Relaxed structures from a DFT study of Sb on Al's site in Al7BN8 (Cm)

They can include metastable forms and reference structures, such as a clean host or a free molecule. Learned potentials proposed many of the starting structures, and made any amorphous part.

A periodic cell (Al41B6N48Sb, charge +2), relaxed in r2SCAN:
96
Lattice="9.7657 0 0.0055 4.8829 -9.1373 0.0027 -0.0177 0 -10.5579" pbc="T T T"
N 12.86 -6.102 -10.535
N 8.015 -3.034 -10.537
Al 9.89 -3.042 -10.537
N 5.411 -7.634 -9.637
Sb 7.41 -7.634 -9.625
N 10.318 -7.591 -9.634
Al 12.229 -7.584 -9.638
Al 2.492 -4.602 -9.635
N 5.491 -4.556 -9.636
N 10.383 -4.575 -9.621
Al 7.362 -4.47 -9.609
Al 2.474 -1.566 -9.633
N 5.486 -1.566 -9.628
Al 7.366 -1.563 -9.628
N 10.372 -1.484 -9.634
Al 4.95 -4.58 -7.851
Al 9.829 -1.542 -7.85
Al 4.896 -7.609 -7.8
Al 9.93 -7.612 -7.814
N 12.771 -7.499 -7.802
N 3.042 -4.699 -7.799
Al 9.843 -4.546 -7.845
N 7.925 -4.438 -7.791
N 7.918 -1.657 -7.795
Al 4.955 -1.519 -7.849
N 3.028 -1.39 -7.798
N 7.973 -7.724 -7.702
N 5.543 -6.101 -6.998
N 10.598 -6.07 -6.997
B 12.218 -6.069 -6.976
Al 2.498 -3.059 -6.973
N 5.706 -3.051 -7.014
B 7.331 -3.033 -6.981
N 10.429 -3.04 -6.988
N 0.823 -0.003 -7.018
N 5.544 -0.013 -6.986
Al 7.38 -0.023 -6.97
Al 7.373 -6.03 -6.929
B 2.432 -0.083 -6.937
N 12.748 -6.093 -5.402
N 7.863 -3.046 -5.4
N 2.977 -0.016 -5.41
Al 4.878 -6.092 -5.269
N 3.143 -3.054 -5.259
Al 5.018 -3.051 -5.256
Al 9.764 -3.045 -5.273
Al 4.885 -0.013 -5.271
N 8.021 -0.003 -5.256
N 8.026 -6.092 -5.235
Al 9.902 -6.085 -5.24
Al 0.125 -0.007 -5.247
Al 12.259 -7.651 -4.372
N 5.502 -7.593 -4.362
Al 7.374 -7.588 -4.375
N 10.375 -7.644 -4.362
N 5.505 -4.599 -4.36
Al 7.38 -4.593 -4.364
Al 2.498 -4.538 -4.37
N 10.384 -4.539 -4.353
Al 2.497 -1.578 -4.37
N 10.387 -1.55 -4.353
N 5.503 -1.505 -4.361
Al 7.381 -1.492 -4.366
Al 4.951 -7.634 -2.593
Al 9.845 -7.603 -2.588
Al 4.957 -4.551 -2.592
Al 9.848 -4.579 -2.584
Al 4.967 -1.55 -2.592
Al 9.841 -1.519 -2.583
N 12.806 -7.751 -2.521
N 7.917 -7.487 -2.514
N 7.92 -4.713 -2.514
N 3.044 -4.444 -2.522
N 3.049 -1.665 -2.527
N 7.927 -1.395 -2.518
B 7.322 -6.08 -1.82
Al 2.49 -0.03 -1.773
N 5.71 -0.005 -1.761
B 7.337 -0.004 -1.753
N 5.712 -6.098 -1.741
N 10.433 -6.094 -1.727
Al 12.269 -6.097 -1.722
B 2.456 -3.065 -1.731
N 5.551 -3.053 -1.713
Al 7.386 -3.043 -1.703
N 10.594 -3.049 -1.732
N 0.661 0 -1.709
N 12.713 -9.135 -0.108
N 7.921 -6.012 -0.14
N 2.993 -3.062 -0.124
Al 9.85 -6.051 -0.007
Al 4.965 -6.048 -0.013
Al 4.889 -3.053 -0.004
N 3.181 -0.089 -0.027
Al 5.113 -0.032 0
Al 9.711 -0.044 -0.024

A periodic cell (Al41B6N48Sb), relaxed in r2SCAN:
96
Lattice="9.7657 0 0.0055 4.8829 -9.1373 0.0027 -0.0177 0 -10.5579" pbc="T T T"
N 8.002 -9.083 -10.49
Al 9.914 -9.131 -10.526
N 12.866 -6.087 -10.531
Al 4.876 -3.048 -10.548
N 8.007 -3.041 -10.529
Al 9.881 -3.041 -10.523
N 5.395 -7.639 -9.634
N 10.344 -7.575 -9.615
Al 12.242 -7.58 -9.631
Al 2.484 -4.594 -9.628
N 5.494 -4.556 -9.642
Al 7.391 -4.564 -9.633
N 10.37 -4.588 -9.625
Al 7.365 -1.563 -9.633
Al 2.488 -1.488 -9.602
N 5.479 -1.544 -9.627
N 10.377 -1.489 -9.622
Sb 7.437 -7.359 -9.472
Al 4.968 -4.6 -7.855
Al 9.878 -7.666 -7.788
Al 4.911 -7.636 -7.807
N 12.778 -7.512 -7.785
N 3.041 -4.722 -7.789
Al 9.824 -4.561 -7.844
N 7.919 -4.378 -7.76
N 7.924 -1.647 -7.803
Al 9.836 -1.55 -7.839
N 3.045 -1.459 -7.768
Al 4.955 -1.54 -7.838
N 7.982 -7.962 -7.499
N 5.549 -6.122 -7.001
Al 7.402 -6.106 -7.021
N 10.59 -6.098 -7.005
B 12.218 -6.097 -6.983
Al 2.504 -3.084 -6.958
N 5.705 -3.062 -7.009
N 10.432 -3.059 -6.981
B 7.354 -3.048 -6.991
N 5.567 -0.051 -6.96
N 0.817 -0.036 -6.985
Al 7.394 -0.033 -6.96
B 2.486 -0.094 -6.871
N 12.754 -6.108 -5.394
N 7.867 -3.031 -5.406
Al 4.889 -6.106 -5.28
N 8.015 -6.097 -5.273
Al 9.888 -6.099 -5.252
Al 5.01 -3.052 -5.256
Al 9.764 -3.057 -5.27
N 2.978 -0.083 -5.296
Al 4.877 -0.032 -5.251
N 3.136 -3.063 -5.231
Al 0.132 -0.026 -5.236
N 8.026 -0.013 -5.236
N 10.384 -7.652 -4.366
Al 12.263 -7.658 -4.365
N 5.5 -7.604 -4.363
Al 7.381 -7.601 -4.388
Al 2.503 -4.557 -4.363
N 5.493 -4.602 -4.375
Al 7.371 -4.589 -4.425
N 10.395 -4.555 -4.365
Al 7.381 -1.501 -4.352
Al 2.487 -1.602 -4.304
N 10.373 -1.573 -4.324
N 5.504 -1.52 -4.332
Al 4.959 -7.62 -2.591
Al 9.842 -7.599 -2.595
N 7.929 -7.487 -2.568
N 7.925 -4.63 -2.628
Al 9.842 -4.566 -2.599
Al 4.96 -4.545 -2.597
Al 4.959 -1.537 -2.561
Al 9.835 -1.511 -2.556
N 12.809 -7.745 -2.518
N 3.049 -4.433 -2.515
N 3.039 -1.647 -2.464
N 7.921 -1.382 -2.502
B 7.373 -6.022 -1.851
N 5.696 -6.078 -1.773
N 10.454 -6.085 -1.754
N 5.547 -9.126 -1.705
Al 7.384 -9.101 -1.7
N 10.584 -9.129 -1.73
Al 12.282 -6.088 -1.716
B 2.461 -3.036 -1.696
N 5.549 -3.048 -1.706
Al 7.39 -3.045 -1.705
N 10.592 -3.044 -1.718
B 7.341 -0.001 -1.72
N 7.932 -5.931 -0.436
N 12.732 -9.134 -0.107
N 2.991 -3.033 -0.097
Al 4.982 -6.062 -0.018
Al 9.805 -6.056 -0.044
Al 9.745 -0.025 -0.003

A periodic cell (Al41B6N48Sb, charge -2), relaxed in r2SCAN:
96
Lattice="9.7657 0 0.0055 4.8829 -9.1373 0.0027 -0.0177 0 -10.5579" pbc="T T T"
N 8.124 -9.097 -10.523
Al 10.028 -9.134 -10.533
Al 4.939 -6.142 -10.52
Al 9.822 -6.104 -10.54
Al 4.872 -3.078 -10.549
N 8.012 -3.06 -10.539
Al 9.883 -3.047 -10.53
N 4.651 -7.723 -9.602
N 10.54 -7.614 -9.637
Al 12.487 -7.582 -9.637
Al 2.468 -4.566 -9.634
N 5.51 -4.585 -9.648
Al 7.427 -4.6 -9.642
N 10.37 -4.568 -9.62
N 5.476 -1.589 -9.624
Al 7.344 -1.596 -9.649
N 10.39 -1.489 -9.646
Al 2.509 -1.441 -9.628
Sb 7.464 -7.323 -9.501
Al 9.868 -7.624 -7.87
Al 4.967 -4.598 -7.868
Al 9.788 -4.572 -7.861
Al 9.839 -1.525 -7.863
Al 4.865 -7.623 -7.814
N 3.045 -4.693 -7.797
N 7.924 -1.6 -7.822
Al 4.941 -1.526 -7.848
N 3.031 -1.448 -7.777
N 7.89 -4.327 -7.746
N 12.719 -7.448 -7.635
N 8.013 -7.956 -7.478
Al 7.425 -6.114 -7.058
Al 12.246 -9.133 -6.952
N 5.556 -6.114 -7.003
N 10.567 -6.072 -6.99
B 12.189 -6.13 -6.955
Al 2.486 -3.076 -6.982
N 10.411 -3.05 -6.997
N 5.686 -3.048 -7.009
B 7.338 -3.037 -6.999
N 0.81 -0.019 -6.987
N 5.545 -0.035 -6.979
B 2.481 -0.063 -6.894
N 7.854 -3.018 -5.416
Al 4.88 -6.101 -5.287
N 8.001 -6.087 -5.278
Al 9.871 -6.095 -5.258
N 12.745 -6.083 -5.349
Al 4.986 -3.051 -5.264
Al 9.751 -3.05 -5.284
N 2.966 -0.074 -5.297
Al 4.862 -0.015 -5.277
N 3.114 -3.054 -5.245
Al 0.117 -0.017 -5.246
N 8.01 -0.014 -5.228
N 5.492 -7.599 -4.362
Al 7.372 -7.594 -4.395
N 10.377 -7.647 -4.375
Al 12.259 -7.648 -4.354
N 5.482 -4.596 -4.372
Al 7.359 -4.58 -4.44
Al 2.486 -4.542 -4.357
N 10.375 -4.544 -4.364
N 5.483 -1.516 -4.351
Al 7.362 -1.505 -4.365
Al 2.476 -1.59 -4.314
N 10.366 -1.567 -4.338
N 7.912 -4.631 -2.651
Al 4.959 -7.626 -2.577
Al 9.836 -7.604 -2.599
N 7.924 -7.491 -2.581
Al 4.957 -4.567 -2.581
Al 9.823 -4.585 -2.587
Al 4.938 -1.549 -2.575
Al 9.834 -1.518 -2.567
N 12.816 -7.742 -2.527
N 3.044 -4.415 -2.533
N 3.026 -1.647 -2.483
N 7.919 -1.425 -2.548
N 10.447 -6.098 -1.76
B 7.385 -6.028 -1.839
N 5.688 -0.013 -1.788
Al 7.399 -9.094 -1.676
N 5.702 -6.095 -1.744
Al 12.266 -6.079 -1.731
N 5.544 -3.054 -1.713
Al 7.387 -3.061 -1.713
N 10.585 -3.051 -1.73
B 2.461 -3.034 -1.703
B 7.313 -0.065 -1.733
N 0.668 -0.002 -1.701
N 8.021 -5.889 -0.482
N 7.763 -0.129 -0.228
N 2.99 -3.007 -0.111
N 12.838 -5.981 -0.031
Al 9.65 -0.063 -0.022

A periodic cell (Al41B6N48Sb, charge -4), relaxed in r2SCAN:
96
Lattice="9.7657 0 0.0055 4.8829 -9.1373 0.0027 -0.0177 0 -10.5579" pbc="T T T"
N 8.098 -9.082 -10.502
Al 4.944 -6.134 -10.544
N 7.992 -3.074 -10.523
Al 9.864 -3.034 -10.529
Al 5.122 -0.009 -10.533
N 10.534 -7.617 -9.66
Al 12.492 -7.588 -9.695
Al 2.481 -4.558 -9.698
N 4.671 -7.709 -9.626
N 5.514 -4.587 -9.644
Al 7.429 -4.614 -9.631
N 10.377 -4.561 -9.638
N 5.463 -1.597 -9.609
Al 7.333 -1.613 -9.622
N 10.373 -1.48 -9.631
Al 2.494 -1.427 -9.602
Sb 7.474 -7.301 -9.486
Al 9.862 -7.623 -7.887
N 3.046 -4.677 -7.871
Al 4.961 -4.606 -7.866
Al 9.788 -4.58 -7.877
Al 4.858 -7.616 -7.828
N 7.918 -1.609 -7.793
Al 4.934 -1.531 -7.834
Al 9.832 -1.528 -7.848
N 3.025 -1.448 -7.751
N 12.703 -7.474 -7.716
N 7.891 -4.325 -7.736
N 8.01 -7.961 -7.468
N 5.543 -6.118 -6.982
Al 7.416 -6.115 -7.039
N 10.547 -6.078 -7.028
B 12.194 -6.142 -7.018
Al 2.493 -3.106 -6.97
N 10.414 -3.06 -7
N 5.684 -3.05 -7.003
B 7.348 -3.032 -6.982
N 0.802 -0.02 -6.986
N 5.544 -0.033 -6.982
Al 12.248 -9.113 -6.937
B 2.489 -0.071 -6.878
N 12.714 -6.077 -5.56
N 7.869 -3.01 -5.408
N 8.017 -6.088 -5.271
Al 9.902 -6.095 -5.265
Al 4.984 -3.054 -5.254
Al 9.775 -3.063 -5.273
N 2.98 -0.084 -5.293
Al 4.884 -0.004 -5.265
N 12.889 -9.11 -5.205
Al 4.823 -6.1 -5.229
N 3.114 -3.094 -5.227
Al 0.11 -0.013 -5.24
N 5.514 -7.617 -4.367
Al 7.383 -7.597 -4.38
N 10.403 -7.639 -4.375
N 5.508 -4.579 -4.38
Al 7.371 -4.58 -4.424
N 10.403 -4.552 -4.367
Al 12.328 -7.522 -4.271
Al 2.559 -4.667 -4.279
Al 2.481 -1.61 -4.303
N 10.367 -1.566 -4.338
N 5.484 -1.515 -4.347
Al 7.368 -1.484 -4.35
Al 9.878 -7.615 -2.595
Al 4.854 -7.548 -2.601
N 7.956 -7.479 -2.574
N 7.943 -4.65 -2.64
Al 4.848 -4.648 -2.609
Al 9.867 -4.571 -2.589
Al 4.919 -1.574 -2.566
Al 9.812 -1.491 -2.565
N 3.012 -1.565 -2.475
N 7.907 -1.497 -2.537
N 12.746 -7.981 -2.42
N 2.978 -4.188 -2.437
Al 12.361 -6.074 -1.92
N 10.495 -6.094 -1.787
B 7.413 -6.033 -1.832
N 5.658 -0.059 -1.764
N 5.528 -9.098 -1.712
Al 7.376 -9.048 -1.674
N 5.766 -6.098 -1.72
N 5.522 -3.1 -1.724
Al 7.368 -3.107 -1.712
B 2.45 -2.956 -1.691
N 10.55 -2.999 -1.712
B 7.309 -0.111 -1.715
N 8.064 -5.898 -0.47
N 7.757 -0.173 -0.178
N 12.845 -5.978 -0.114
N 2.983 -2.953 -0.077
Al 9.894 -6.099 -0.024
Al 4.879 -3.084 0.001
Al 9.639 -0.057 -0.036

A periodic cell (Al41B6N48Sb, charge -3, atomic moments summing to 0.4 μB), relaxed in r2SCAN:
96
Lattice="9.7657 0 0.0055 4.8829 -9.1373 0.0027 -0.0177 0 -10.5579" pbc="T T T"
Al 4.867 -3.081 -10.554
N 8.113 -9.088 -10.512
Al 4.947 -6.14 -10.526
N 8.002 -3.067 -10.531
Al 9.874 -3.04 -10.53
Al 5.136 -0.003 -10.535
Al 12.49 -7.585 -9.665
Al 2.479 -4.561 -9.666
N 4.659 -7.717 -9.61
N 10.539 -7.615 -9.649
N 5.514 -4.585 -9.644
Al 7.432 -4.606 -9.636
N 10.377 -4.563 -9.63
N 5.469 -1.593 -9.617
Al 7.339 -1.603 -9.637
N 10.382 -1.483 -9.639
Al 2.503 -1.433 -9.616
Sb 7.47 -7.307 -9.497
Al 9.863 -7.622 -7.88
Al 4.964 -4.601 -7.867
Al 9.789 -4.578 -7.87
Al 9.835 -1.527 -7.856
Al 4.859 -7.621 -7.818
N 3.047 -4.681 -7.836
N 7.92 -1.606 -7.807
Al 4.937 -1.528 -7.842
N 3.028 -1.444 -7.762
N 12.708 -7.462 -7.672
N 7.891 -4.327 -7.74
N 8.009 -7.958 -7.474
N 5.547 -6.116 -6.99
Al 7.42 -6.115 -7.049
N 10.556 -6.077 -7.006
B 12.187 -6.144 -6.974
Al 2.489 -3.089 -6.979
N 10.412 -3.056 -6.999
N 5.686 -3.048 -7.006
B 7.343 -3.034 -6.991
N 0.804 -0.02 -6.987
N 5.543 -0.033 -6.981
Al 12.245 -9.127 -6.947
B 2.486 -0.068 -6.887
N 12.725 -6.083 -5.457
N 7.862 -3.016 -5.412
Al 4.853 -6.101 -5.256
N 8.007 -6.088 -5.273
Al 9.883 -6.095 -5.261
Al 4.985 -3.05 -5.26
Al 9.763 -3.057 -5.279
N 2.973 -0.078 -5.296
Al 4.873 -0.01 -5.272
N 3.114 -3.07 -5.239
Al 0.113 -0.018 -5.244
N 8.007 0 -5.22
N 5.499 -7.611 -4.364
Al 7.375 -7.597 -4.386
N 10.39 -7.643 -4.376
N 5.492 -4.585 -4.377
Al 7.363 -4.58 -4.431
N 10.389 -4.549 -4.366
Al 7.364 -1.499 -4.356
Al 12.29 -7.602 -4.317
Al 2.52 -4.591 -4.323
Al 2.478 -1.597 -4.309
N 10.367 -1.567 -4.338
N 5.483 -1.515 -4.349
Al 4.905 -7.583 -2.587
Al 9.857 -7.61 -2.597
N 7.942 -7.483 -2.577
Al 4.9 -4.612 -2.594
N 7.928 -4.643 -2.646
Al 9.845 -4.576 -2.588
Al 4.927 -1.562 -2.57
Al 9.821 -1.503 -2.566
N 12.772 -7.891 -2.465
N 3.004 -4.278 -2.479
N 3.018 -1.6 -2.479
N 7.913 -1.466 -2.543
N 10.48 -6.096 -1.78
Al 12.325 -6.077 -1.827
B 7.405 -6.029 -1.836
N 5.67 -0.037 -1.777
N 5.539 -9.115 -1.706
Al 7.388 -9.069 -1.674
N 5.74 -6.097 -1.724
N 5.532 -3.081 -1.72
Al 7.378 -3.085 -1.713
B 2.455 -2.996 -1.7
N 10.565 -3.023 -1.722
B 7.312 -0.079 -1.728
N 8.053 -5.891 -0.478
N 7.758 -0.15 -0.203
N 12.845 -5.98 -0.074
N 2.987 -2.978 -0.095
Al 9.876 -6.1 -0.007
Al 9.643 -0.06 -0.029

A periodic cell (Al41B6N48Sb, charge -1, atomic moments summing to 0.6 μB), relaxed in r2SCAN:
96
Lattice="9.7657 0 0.0055 4.8829 -9.1373 0.0027 -0.0177 0 -10.5579" pbc="T T T"
Al 4.865 -3.066 -10.553
N 8.099 -9.124 -10.533
Al 10.006 -9.128 -10.529
Al 4.891 -6.097 -10.546
N 8.003 -3.054 -10.537
Al 9.876 -3.043 -10.532
N 5.499 -4.579 -9.652
Al 7.404 -4.585 -9.656
N 4.726 -7.686 -9.618
N 10.47 -7.587 -9.624
Al 12.46 -7.581 -9.639
Al 2.46 -4.563 -9.632
N 10.359 -4.57 -9.619
N 5.47 -1.578 -9.624
Al 7.34 -1.589 -9.645
Al 2.5 -1.469 -9.632
N 10.382 -1.483 -9.648
Sb 7.405 -7.4 -9.516
Al 4.959 -4.603 -7.869
Al 9.844 -1.519 -7.863
Al 4.841 -7.617 -7.807
Al 9.927 -7.649 -7.83
N 3.04 -4.693 -7.8
Al 9.813 -4.553 -7.85
N 7.907 -4.388 -7.77
N 7.929 -1.626 -7.821
Al 4.945 -1.537 -7.846
N 3.036 -1.43 -7.782
N 12.703 -7.464 -7.662
N 8.057 -7.903 -7.507
N 5.706 -9.134 -7.001
N 5.544 -6.119 -6.999
Al 7.403 -6.119 -7.018
N 10.568 -6.069 -6.992
B 12.188 -6.122 -6.956
Al 2.495 -3.065 -6.979
N 5.699 -3.065 -7.016
B 7.34 -3.061 -7
N 10.42 -3.038 -6.995
N 5.559 -0.058 -6.967
Al 7.376 -0.023 -6.95
B 2.498 -0.043 -6.908
N 12.744 -6.089 -5.363
N 7.859 -3.036 -5.418
Al 4.878 -6.101 -5.278
N 8.002 -6.089 -5.263
Al 9.874 -6.094 -5.253
N 3.127 -3.051 -5.251
Al 4.999 -3.055 -5.264
Al 9.757 -3.046 -5.283
N 2.973 -0.058 -5.316
Al 4.87 -0.021 -5.268
Al 0.131 -0.012 -5.249
N 8.024 -0.017 -5.231
Al 12.262 -7.654 -4.36
N 5.496 -7.597 -4.356
Al 7.374 -7.592 -4.381
N 10.379 -7.648 -4.376
N 5.487 -4.599 -4.367
Al 7.363 -4.587 -4.417
Al 2.491 -4.539 -4.367
N 10.379 -4.541 -4.369
Al 7.37 -1.507 -4.366
Al 2.483 -1.586 -4.329
N 10.373 -1.562 -4.341
N 5.492 -1.52 -4.349
Al 4.958 -7.624 -2.574
Al 9.834 -7.606 -2.603
N 7.922 -7.491 -2.561
Al 4.96 -4.561 -2.583
N 7.913 -4.644 -2.616
Al 9.826 -4.574 -2.598
Al 4.94 -1.547 -2.576
Al 9.834 -1.516 -2.572
N 12.813 -7.74 -2.527
N 3.045 -4.418 -2.537
N 3.027 -1.652 -2.494
N 7.917 -1.415 -2.538
N 10.445 -6.092 -1.781
B 7.391 -6.037 -1.808
N 5.684 -0.007 -1.778
Al 7.392 -9.114 -1.695
N 5.707 -6.092 -1.731
Al 12.263 -6.077 -1.745
N 5.542 -3.051 -1.712
Al 7.384 -3.053 -1.711
B 2.457 -3.04 -1.712
N 10.584 -3.05 -1.73
B 7.308 -0.05 -1.73
N 0.663 -0.002 -1.701
N 8.03 -5.917 -0.411
N 7.758 -0.097 -0.202
N 2.984 -3.018 -0.116
Al 9.875 -6.086 -0.023
N 12.807 -5.992 -0.028
Al 9.646 -0.056 -0.027

A periodic cell (Al41B6N48Sb, charge +1, atomic moments summing to 0.7 μB), relaxed in r2SCAN:
96
Lattice="9.7657 0 0.0055 4.8829 -9.1373 0.0027 -0.0177 0 -10.5579" pbc="T T T"
N 12.853 -6.092 -10.537
N 8.01 -3.023 -10.542
Al 9.885 -3.038 -10.534
N 3.131 -0.012 -10.54
Al 5.052 -0.012 -10.546
N 5.385 -7.641 -9.644
N 10.325 -7.58 -9.626
Al 12.232 -7.582 -9.638
Al 2.487 -4.595 -9.633
N 5.494 -4.559 -9.645
N 10.375 -4.579 -9.628
Al 7.376 -4.501 -9.643
N 5.477 -1.555 -9.632
Al 7.36 -1.555 -9.636
Al 2.479 -1.521 -9.62
N 10.373 -1.486 -9.632
Sb 7.424 -7.49 -9.548
Al 4.96 -4.596 -7.859
Al 9.834 -4.561 -7.851
Al 4.9 -7.626 -7.811
Al 9.911 -7.644 -7.799
N 12.771 -7.509 -7.797
N 3.042 -4.712 -7.796
N 7.921 -4.434 -7.793
N 7.92 -1.661 -7.804
Al 4.951 -1.532 -7.847
Al 9.834 -1.549 -7.849
N 3.033 -1.422 -7.782
N 7.988 -7.86 -7.553
N 5.549 -6.117 -7.005
Al 7.388 -6.078 -6.957
N 10.594 -6.086 -7.001
B 12.216 -6.085 -6.98
Al 2.499 -3.071 -6.969
N 5.705 -3.063 -7.018
N 10.428 -3.055 -6.991
B 7.337 -3.043 -6.995
N 0.82 -0.019 -7.006
N 5.557 -0.039 -6.973
Al 7.387 -0.033 -6.969
B 2.46 -0.077 -6.91
N 12.751 -6.101 -5.402
N 7.864 -3.041 -5.414
Al 4.884 -6.101 -5.28
Al 5.011 -3.053 -5.26
Al 9.763 -3.053 -5.278
N 2.975 -0.053 -5.348
Al 4.879 -0.025 -5.262
N 8.024 -0.01 -5.251
N 8.021 -6.092 -5.244
Al 9.896 -6.093 -5.244
N 3.137 -3.059 -5.249
Al 0.13 -0.019 -5.246
N 10.381 -7.651 -4.368
Al 12.262 -7.656 -4.371
N 5.501 -7.6 -4.366
Al 7.378 -7.595 -4.376
N 5.496 -4.601 -4.372
Al 7.373 -4.587 -4.396
Al 2.502 -4.548 -4.368
N 10.391 -4.546 -4.364
N 5.504 -1.516 -4.35
Al 7.381 -1.498 -4.364
Al 2.49 -1.593 -4.337
N 10.378 -1.565 -4.344
Al 4.957 -7.627 -2.595
Al 9.842 -7.6 -2.596
N 7.923 -4.663 -2.578
Al 9.846 -4.57 -2.597
Al 4.96 -4.547 -2.598
Al 4.962 -1.544 -2.58
Al 9.838 -1.514 -2.575
N 12.809 -7.746 -2.523
N 7.923 -7.483 -2.54
N 3.047 -4.434 -2.519
N 3.045 -1.653 -2.496
N 7.924 -1.385 -2.517
N 5.703 -6.087 -1.757
B 7.348 -6.043 -1.823
N 5.544 -9.132 -1.711
Al 7.378 -9.132 -1.736
N 10.585 -9.134 -1.747
B 12.218 -9.135 -1.738
N 10.445 -6.088 -1.749
Al 12.276 -6.091 -1.725
B 2.458 -3.05 -1.717
N 5.55 -3.05 -1.713
Al 7.388 -3.037 -1.712
N 10.594 -3.046 -1.728
N 7.935 -5.935 -0.333
N 12.718 -9.131 -0.114
N 2.991 -3.045 -0.111
Al 4.963 -6.058 -0.019
Al 9.835 -6.05 -0.034
Al 4.889 -3.051 -0.002
Al 9.724 -0.035 -0.02

A periodic cell (Al41B6N48Sb, charge +2), relaxed in r2SCAN:
96
Lattice="9.7657 0 0.0055 4.8829 -9.1373 0.0027 -0.0177 0 -10.5579" pbc="T T T"
N 12.899 -6.105 -10.524
Al 9.892 -3.051 -10.534
N 8.017 -3.045 -10.53
N 3.13 -0.016 -10.547
Al 5 -0.017 -10.549
N 5.539 -7.639 -9.724
Al 7.463 -7.642 -9.684
Al 12.188 -7.598 -9.717
N 10.331 -7.59 -9.632
Al 2.481 -4.606 -9.65
N 10.372 -4.595 -9.625
N 5.484 -4.55 -9.626
Al 7.374 -4.532 -9.649
N 5.483 -1.55 -9.628
Al 7.357 -1.567 -9.65
Al 2.487 -1.492 -9.647
N 10.365 -1.487 -9.623
Sb 4.948 -7.627 -7.859
Al 9.834 -4.557 -7.857
Al 4.94 -4.508 -7.865
Al 9.799 -1.611 -7.869
Al 4.95 -1.506 -7.857
N 7.886 -7.736 -7.796
Al 9.832 -7.619 -7.845
N 12.724 -7.536 -7.827
N 3.031 -4.702 -7.785
N 7.918 -4.442 -7.799
N 7.904 -1.663 -7.799
N 3.037 -1.385 -7.788
N 10.401 -9.131 -6.985
Al 7.444 -6.062 -6.962
N 10.583 -6.08 -6.998
N 5.564 -6.019 -6.95
B 7.332 -3.055 -6.982
N 10.425 -3.06 -6.98
Al 2.494 -3.035 -6.966
N 5.702 -3.033 -7.003
N 0.831 -0.083 -6.971
Al 7.335 -0.07 -6.956
B 2.541 -0.036 -6.976
B 12.174 -5.987 -6.935
N 12.742 -6.082 -5.408
N 7.86 -3.047 -5.402
N 2.983 -0.005 -5.412
Al 9.758 -3.058 -5.264
N 3.138 -3.046 -5.252
Al 4.881 0.001 -5.259
N 8.014 -0.001 -5.258
Al 4.864 -6.061 -5.205
N 8.02 -6.089 -5.241
Al 9.892 -6.09 -5.229
Al 5.011 -3.033 -5.244
Al 0.107 -0.028 -5.187
N 5.496 -7.588 -4.374
Al 7.385 -7.584 -4.361
N 10.379 -7.638 -4.351
Al 12.25 -7.647 -4.359
Al 7.386 -4.594 -4.351
Al 2.504 -1.562 -4.355
N 5.5 -1.492 -4.351
Al 7.376 -1.5 -4.353
N 5.506 -4.577 -4.349
Al 2.489 -4.52 -4.347
N 10.383 -4.545 -4.345
N 10.388 -1.566 -4.347
Al 4.957 -7.625 -2.584
Al 9.843 -7.603 -2.571
Al 9.845 -4.58 -2.567
Al 4.961 -4.54 -2.576
Al 4.961 -1.535 -2.573
Al 9.846 -1.528 -2.574
N 12.809 -7.742 -2.524
N 7.925 -7.489 -2.521
N 7.928 -4.699 -2.515
N 3.048 -4.441 -2.514
N 3.045 -1.655 -2.518
N 7.929 -1.397 -2.518
N 5.715 -6.088 -1.758
B 7.351 -6.086 -1.737
N 10.438 -6.093 -1.71
Al 12.275 -6.089 -1.708
B 2.459 -3.045 -1.717
N 5.552 -3.042 -1.705
Al 7.391 -3.049 -1.697
N 10.599 -3.046 -1.726
N 0.667 -0.002 -1.737
Al 2.509 -0.006 -1.715
N 5.717 0.001 -1.739
B 7.337 -0.011 -1.743
N 7.875 -6.081 -0.125
N 2.987 -3.051 -0.105
N 7.865 -0.007 -0.117
Al 9.77 -6.075 -0.007
Al 5.019 -6.046 -0.035
Al 4.883 -3.04 0.001
Al 9.75 -0.048 -0.05
